Relaxed structures: P63/mmc Lu(0001) on Fm-3m Na2O(111)

4 cells of Lu(0001) on 3 of Na2O(111), with [2-1-10] along [1-21]; the film is strained by −4.5% and −4.5% in the plane and +2.9% along its normal. The learned potential PET-MAD placed the film on the substrate, for up to three pairs of terminations. DFT then relaxed up to 6 Å on each side of the interface, with the rest of the substrate held and the rest of the film rigid, and the same atoms of each slab alone.

The interface (Lu20Na36O18), relaxed in r2SCAN+rVV10:
74
Lattice="0 6.6883 0 -5.7923 -3.3442 0 0 0 44.8" pbc="T T F"
Na -3.856 -0.005 6.515
Na -5.787 3.339 6.515
Na -1.925 3.339 6.515
O -5.787 1.113 7.337
O -1.926 1.113 7.337
O -3.856 4.458 7.337
Na -5.786 -1.116 8.144
Na -3.855 2.228 8.144
Na -1.925 5.572 8.144
Na -1.931 1.112 9.72
Na -3.862 4.456 9.72
Na 0 4.456 9.72
O -5.789 -1.116 10.5
O -3.859 2.228 10.5
O -1.928 5.572 10.5
Na -3.861 0 11.288
Na 0 0 11.288
Na -1.931 3.344 11.288
Na -1.931 -1.115 12.864
Na -3.861 2.229 12.864
Na 0 2.229 12.864
O -3.861 0 13.652
O 0 0 13.652
O -1.931 3.344 13.652
Na -3.861 -2.229 14.441
Na -1.931 1.115 14.441
Na 0 4.459 14.441
Na -3.861 0 16.017
Na 0 0 16.017
Na -1.931 3.344 16.017
O -3.861 -2.229 16.805
O -1.931 1.115 16.805
O 0 4.459 16.805
Na -1.931 -1.115 17.593
Na -3.861 2.229 17.593
Na 0 2.229 17.593
Na -3.912 -2.196 19.174
Na -5.732 1.147 19.173
Na -1.927 1.054 19.171
O -3.82 2.252 19.955
O -0.027 2.253 19.955
O -1.927 5.534 19.955
Na -1.922 3.346 20.488
Na -3.848 0.004 20.787
Na -0.001 0.003 20.779
Na -3.767 2.299 22.431
Na -0.064 2.288 22.43
Na -1.928 5.461 22.452
O -5.781 -3.335 23.002
O -3.848 0.011 23.02
O -1.893 3.328 23.927
Na -1.909 0.692 24.163
Na -5.386 1.36 24.193
Na -4.284 -1.975 24.254
Lu -1.899 3.339 25.932
Lu -1.877 -0.255 27.479
Lu -4.612 1.827 27.517
Lu -5.079 -1.544 27.642
Lu -2.468 1.837 30.047
Lu -5.548 3.446 30.345
Lu -2.704 5.118 30.285
Lu -5.46 0.214 30.359
Lu -4.552 -1.514 33.04
Lu -1.656 0.158 33.04
Lu -4.552 1.831 33.04
Lu -1.656 3.503 33.04
Lu -5.516 0.157 35.85
Lu -2.62 1.829 35.85
Lu -5.516 3.501 35.85
Lu -2.62 5.173 35.85
Lu -4.562 -1.527 38.583
Lu -1.666 0.145 38.583
Lu -4.562 1.817 38.583
Lu -1.666 3.489 38.583

The strained slab of P63/mmc Lu(0001) alone (Lu20), relaxed in r2SCAN+rVV10:
20
Lattice="0 6.6883 0 -5.7923 -3.3442 0 0 0 25.6" pbc="T T F"
Lu -4.607 -1.564 7.165
Lu -1.711 0.109 7.167
Lu -4.607 1.781 7.164
Lu -1.711 3.453 7.163
Lu -5.566 0.117 9.978
Lu -2.67 1.79 9.979
Lu -5.566 3.462 9.98
Lu -2.67 5.134 9.979
Lu -4.599 -1.551 12.796
Lu -1.703 0.121 12.796
Lu -4.599 1.793 12.796
Lu -1.703 3.465 12.796
Lu -5.564 0.12 15.606
Lu -2.667 1.792 15.606
Lu -5.564 3.464 15.606
Lu -2.667 5.136 15.606
Lu -4.61 -1.564 18.339
Lu -1.713 0.108 18.339
Lu -4.61 1.78 18.339
Lu -1.713 3.452 18.339
